Relaxed structures from a DFT study of Pd on Al's site in AlN (P63mc)

They can include metastable forms and reference structures, such as a clean host or a free molecule. Learned potentials proposed many of the starting structures, and made any amorphous part.

A periodic cell (Al149N150Pd, charge -1, net moment 2 μB), relaxed in r2SCAN:
300
Lattice="15.5355 0 0 -7.7677 13.4541 0 0 0 14.9367" pbc="T T T"
Al -0.008 1.79 -0.001
Al 3.103 1.794 0.002
Al 6.209 1.796 0
Al 9.298 1.836 0.007
Al 12.426 1.827 0.001
Al -1.545 4.498 0.004
Al 1.552 4.481 0.002
Al 4.654 4.481 0.003
Al 7.752 4.5 0.007
Al -3.105 7.178 0
Al 0.001 7.172 0.003
Al 3.106 7.169 0.001
Al 6.218 7.157 0.006
Al 9.32 7.176 0
Al 4.68 9.826 0.009
Al -4.658 9.868 0
Al 1.56 9.856 0.005
Al 6.236 12.541 0.001
Al -6.201 12.558 0.004
Al -3.11 12.56 0.003
Al -0.004 12.567 0.004
N -0.003 1.793 1.902
N 3.104 1.794 1.903
N 6.21 1.795 1.904
N 9.31 1.809 1.913
N 12.429 1.804 1.906
N -1.55 4.49 1.906
N 1.552 4.482 1.903
N 4.656 4.482 1.904
N 7.759 4.49 1.909
N 10.873 4.489 1.902
N -3.106 7.177 1.902
N 0 7.173 1.905
N 3.106 7.171 1.904
N 6.213 7.166 1.909
N 9.32 7.176 1.903
N 4.667 9.849 1.913
N -4.659 9.867 1.902
N -1.552 9.868 1.902
N 1.554 9.86 1.908
N 7.769 9.864 1.902
N -6.209 12.558 1.906
N -3.11 12.559 1.905
N -0.005 12.56 1.908
N 6.222 12.554 1.906
N 3.111 12.559 2.124
Al 1.55 0.897 2.49
Al 4.659 0.898 2.491
Al 7.77 0.897 2.493
Al 10.869 0.912 2.5
Al 13.973 0.893 2.488
Al -0.002 3.586 2.49
Al 3.104 3.586 2.492
Al 6.211 3.587 2.492
Al 9.317 3.595 2.493
Al 12.428 3.592 2.489
Al -1.553 6.281 2.493
Al 1.553 6.277 2.491
Al 4.658 6.276 2.492
Al 7.767 6.279 2.495
Al 10.875 6.28 2.488
Al -3.105 8.971 2.488
Al 0.002 8.969 2.489
Al 3.108 8.971 2.494
Al 6.217 8.963 2.493
Al 9.322 8.97 2.488
Al 4.669 11.648 2.501
Al -4.659 11.66 2.492
Al -1.553 11.663 2.489
Al 1.549 11.657 2.501
Al 7.77 11.659 2.489
N 1.553 0.897 4.391
N 4.658 0.898 4.392
N 7.765 0.899 4.396
N 10.873 0.922 4.413
N 13.981 0.897 4.393
N -0.001 3.588 4.391
N 3.105 3.587 4.392
N 6.211 3.589 4.393
N 9.318 3.596 4.394
N 12.43 3.595 4.392
N -1.555 6.28 4.393
N 1.552 6.276 4.392
N 4.66 6.276 4.393
N 7.769 6.28 4.395
N 10.875 6.282 4.39
N -3.107 8.97 4.39
N -0.003 8.965 4.392
N 3.106 8.966 4.397
N 6.219 8.963 4.395
N 9.324 8.969 4.39
N 1.534 11.649 4.413
N 4.681 11.647 4.413
N -4.66 11.659 4.393
N -1.559 11.66 4.392
N 7.774 11.659 4.392
Al 3.108 12.558 4.944
Al -0.002 1.793 4.978
Al 3.105 1.793 4.98
Al 6.212 1.794 4.979
Al 9.319 1.801 4.983
Al 12.429 1.8 4.982
Al -1.554 4.487 4.979
Al 1.552 4.484 4.981
Al 4.658 4.484 4.981
Al 7.765 4.487 4.98
Al 10.874 4.488 4.978
Al -3.108 7.177 4.98
Al -0.001 7.175 4.98
Al 3.106 7.174 4.979
Al 6.214 7.173 4.981
Al 9.322 7.177 4.98
Al -4.66 9.866 4.98
Al -1.554 9.867 4.978
Al 1.55 9.863 4.984
Al 4.665 9.861 4.984
Al 7.769 9.865 4.978
Al -6.213 12.557 4.979
Al -3.108 12.557 4.979
Al -0.004 12.557 4.984
Al 6.219 12.555 4.983
N 0.002 1.795 6.877
N 3.105 1.794 6.88
N 6.209 1.796 6.877
N 9.316 1.799 6.882
N 12.432 1.799 6.882
N -1.553 4.487 6.879
N 1.552 4.484 6.88
N 4.658 4.484 6.88
N 7.764 4.486 6.879
N 10.874 4.488 6.878
N -3.108 7.177 6.88
N -0.001 7.174 6.879
N 3.106 7.17 6.878
N 6.213 7.173 6.88
N 9.322 7.176 6.881
N -4.66 9.866 6.88
N -1.555 9.866 6.878
N 1.552 9.862 6.883
N 4.662 9.86 6.883
N 7.77 9.865 6.878
N -6.213 12.558 6.879
N -3.109 12.558 6.879
N -0.005 12.558 6.883
N 3.107 12.558 6.863
N 6.219 12.558 6.882
Al 1.552 0.897 7.469
Al 4.659 0.897 7.469
Al 7.764 0.899 7.464
Al 10.874 0.894 7.458
Al 13.983 0.898 7.465
Al -0.001 3.587 7.469
Al 3.105 3.587 7.47
Al 6.212 3.588 7.469
Al 9.32 3.591 7.467
Al 12.427 3.591 7.468
Al -1.554 6.279 7.47
Al 1.552 6.278 7.469
Al 4.66 6.278 7.469
Al 7.767 6.279 7.47
Al 10.875 6.279 7.471
Al -3.107 8.97 7.471
Al -0.002 8.969 7.468
Al 3.106 8.965 7.464
Al 6.216 8.968 7.467
Al 9.321 8.97 7.471
Al -4.661 11.66 7.47
Al -1.555 11.66 7.468
Al 1.558 11.663 7.459
Al 4.657 11.662 7.458
Al 7.769 11.659 7.468
N 1.552 0.897 9.368
N 4.658 0.897 9.368
N 7.761 0.9 9.356
N 10.874 0.898 9.36
N 13.985 0.899 9.359
N -0.001 3.587 9.368
N 3.105 3.587 9.369
N 6.212 3.588 9.367
N 9.32 3.595 9.362
N 12.427 3.594 9.364
N -1.554 6.28 9.368
N 1.552 6.277 9.368
N 4.66 6.277 9.367
N 7.768 6.279 9.368
N 10.875 6.28 9.371
N -3.107 8.97 9.371
N -0.004 8.968 9.364
N 3.106 8.962 9.356
N 6.219 8.966 9.362
N 9.322 8.969 9.371
N -4.66 11.66 9.369
N -1.557 11.658 9.365
N 1.556 11.662 9.362
N 4.66 11.66 9.36
N 7.771 11.657 9.364
Al 9.315 1.797 9.944
Al 12.43 1.796 9.948
Al 1.556 9.864 9.947
Al 4.66 9.861 9.944
Al -0.001 12.561 9.948
Al 6.216 12.558 9.949
Al -0.003 1.793 9.96
Al 3.105 1.793 9.96
Al 6.213 1.794 9.959
Al -1.555 4.485 9.96
Al 1.551 4.484 9.96
Al 4.659 4.484 9.96
Al 7.767 4.485 9.959
Al 10.873 4.484 9.962
Al -3.107 7.176 9.962
Al 0 7.177 9.96
Al 3.106 7.175 9.959
Al 6.213 7.175 9.959
Al 9.32 7.176 9.962
Al -4.661 9.867 9.962
Al -1.552 9.868 9.962
Al 7.766 9.866 9.962
Al -6.215 12.556 9.96
Al -3.107 12.557 9.96
Al 3.11 12.56 9.963
N 9.3 1.806 11.827
N 12.44 1.804 11.835
N 4.66 9.844 11.828
N 1.557 9.855 11.835
N -0.008 12.566 11.836
N 6.226 12.562 11.836
N 0 1.794 11.859
N 3.104 1.793 11.859
N 6.207 1.797 11.856
N -1.552 4.489 11.856
N 1.551 4.483 11.859
N 4.657 4.483 11.858
N 7.762 4.488 11.854
N 10.872 4.485 11.861
N -3.107 7.177 11.86
N 0 7.175 11.857
N 3.106 7.168 11.856
N 6.213 7.17 11.855
N 9.32 7.176 11.86
N -4.66 9.867 11.86
N -1.55 9.869 11.861
N 7.766 9.865 11.861
N -6.211 12.557 11.856
N -3.108 12.558 11.857
N 3.114 12.563 11.871
Al 1.55 0.895 12.449
Al 4.659 0.897 12.449
Al 7.768 0.9 12.443
Al 10.866 0.932 12.442
Al 13.974 0.893 12.445
Al -0.004 3.587 12.449
Al 3.104 3.586 12.448
Al 6.212 3.588 12.449
Al 1.552 6.277 12.449
Al 4.66 6.277 12.449
Al 3.109 8.968 12.443
Al 4.683 11.637 12.442
Al 1.544 11.654 12.435
Al 9.314 3.587 12.456
Al 12.429 3.588 12.454
Al -1.552 6.28 12.45
Al 7.765 6.278 12.45
Al 10.874 6.278 12.452
Al -3.104 8.972 12.452
Al 0.008 8.971 12.453
Al 6.209 8.965 12.456
Al 9.32 8.97 12.452
Al -4.659 11.662 12.45
Al -1.548 11.666 12.453
Al 7.767 11.662 12.453
N 4.653 0.9 14.35
N 7.755 0.91 14.344
N 13.977 0.895 14.347
N 10.845 1.193 14.268
N 3.103 3.585 14.349
N 12.45 3.63 14.35
N -1.55 6.285 14.349
N 1.552 6.271 14.35
N 7.767 6.28 14.349
N 3.111 8.95 14.344
N 4.888 11.491 14.271
N 1.385 11.559 14.28
N -4.655 11.661 14.349
N 7.809 11.659 14.35
N 1.553 0.898 14.35
N 0.001 3.587 14.35
N 6.204 3.591 14.35
N 9.287 3.638 14.352
N 4.658 6.269 14.35
N 10.876 6.286 14.35
N -0.005 8.948 14.351
N 6.237 8.919 14.352
N -3.104 8.972 14.351
N 9.327 8.969 14.351
N -1.574 11.667 14.351
Al 10.87 4.485 14.932
Al -1.544 9.872 14.934
Al 7.764 9.863 14.932
Pd 3.158 12.594 14.905
